Relaxed surfaces of Mg2Co3Si (P63/mmc)

Miller indices refer to the conventional cell with roughly a = 4.9 Å, c = 7.7 Å. A slab's termination, or an adsorbate's site, needn't be the most stable one. Unless it was free, the lattice is the bulk crystal's, which may come from another functional.

A (0001) slab (6 Co, 4 Mg and 2 Si atoms, net moment 1.9 μB), relaxed in RPBE with the first 6 atoms held:
12
Lattice="4.9785 0 0 -2.4892 4.3115 0 0 0 21.4694" pbc="T T F"
Si 0 0 6.178
Mg 2.489 1.437 6.438
Co 0 1.508 7.891
Co -1.183 3.557 7.891
Co 1.183 3.557 7.891
Mg 2.489 1.437 9.24
Si 0 0 9.7
Mg 0 2.874 10.236
Co 1.249 0.721 11.651
Co 3.729 0.721 11.651
Co 2.489 2.869 11.651
Mg 0 2.874 13.003

A (0001) slab with CO added as an adsorbate (1 C, 6 Co, 4 Mg, 1 O and 2 Si atoms, net moment 0.4 μB), relaxed in RPBE with the first 6 atoms held:
14
Lattice="4.9785 0 0 -2.4892 4.3115 0 0 0 21.4694" pbc="T T F"
Si 0 0 6.178
Mg 2.489 1.437 6.438
Co 0 1.508 7.891
Co -1.183 3.557 7.891
Co 1.183 3.557 7.891
Mg 2.489 1.437 9.24
Si 4.969 0.005 9.69
Mg 0.019 2.864 10.294
Co 1.23 0.658 11.586
Co 2.534 2.917 11.586
Co 3.749 0.71 11.76
C 2.406 1.485 12.854
Mg 0.268 2.72 13.118
O 1.986 1.728 14.048

A (0001) slab with CO added as an adsorbate (1 C, 6 Co, 4 Mg, 1 O and 2 Si atoms, net moment 0.4 μB), relaxed in RPBE with the first 6 atoms held:
14
Lattice="4.9785 0 0 -2.4892 4.3115 0 0 0 21.4694" pbc="T T F"
Si 0 0 6.178
Mg 2.489 1.437 6.438
Co 0 1.508 7.891
Co -1.183 3.557 7.891
Co 1.183 3.557 7.891
Mg 2.489 1.437 9.24
Si 4.977 0.002 9.707
Mg -0.023 2.889 10.282
Co 1.244 0.788 11.569
Co 2.431 2.844 11.568
Co 3.717 0.73 11.732
C -2.392 4.259 12.858
Mg -0.26 3.027 13.088
O -1.973 4.014 14.047
